Relaxed crystal structures

Ba2Mn2As2O (C2/m), relaxed in r2SCAN:
{"group": "C2/m", "cell": {"a": 12.037, "b": 4.199, "c": 7.53, "beta": 121.79}, "sites": [["Ba", "4i", 0.4508, 0, 0.7035], ["Mn", "4i", 0.1865, 0, 0.0678], ["As", "4i", 0.1895, 0, 0.7304], ["O", "2a", 0, 0, 0]]}

BaMn2Sb2 (I4/mmm), relaxed in r2SCAN:
{"group": "I4/mmm", "cell": {"a": 4.424, "c": 14.395}, "sites": [["Ba", "2a", 0, 0, 0], ["Mn", "4d", 0, 0.5, 0.25], ["Sb", "4e", 0, 0, 0.3634]]}

BaSrMn4As4 (P4/mmm), relaxed in r2SCAN:
{"group": "P4/mmm", "cell": {"a": 4.123, "c": 13.293}, "sites": [["Ba", "1a", 0, 0, 0], ["Sr", "1d", 0.5, 0.5, 0.5], ["Mn", "4i", 0, 0.5, 0.2551], ["As", "2h", 0.5, 0.5, 0.1432], ["As", "2g", 0, 0, 0.3674]]}

BaMn4GeAs2 (P4/mmm), relaxed in r2SCAN:
{"group": "P4/mmm", "cell": {"a": 4.18, "c": 9.752}, "sites": [["Ba", "1a", 0, 0, 0], ["Mn", "4i", 0, 0.5, 0.3461], ["As", "2h", 0.5, 0.5, 0.1949], ["Ge", "1b", 0, 0, 0.5]]}

BaMn2GeAs (P4/mmm), relaxed in r2SCAN:
{"group": "P4/mmm", "cell": {"a": 4.337, "c": 12.078}, "sites": [["Ba", "1a", 0, 0, 0], ["Ba", "1d", 0.5, 0.5, 0.5], ["Mn", "4i", 0, 0.5, 0.2688], ["As", "2h", 0.5, 0.5, 0.1542], ["Ge", "2g", 0, 0, 0.3859]]}

BaCaMn4As4 (P4/mmm), relaxed in r2SCAN:
{"group": "P4/mmm", "cell": {"a": 4.084, "c": 13.134}, "sites": [["Ba", "1a", 0, 0, 0], ["Ca", "1d", 0.5, 0.5, 0.5], ["Mn", "4i", 0, 0.5, 0.2595], ["As", "2h", 0.5, 0.5, 0.1454], ["As", "2g", 0, 0, 0.3742]]}
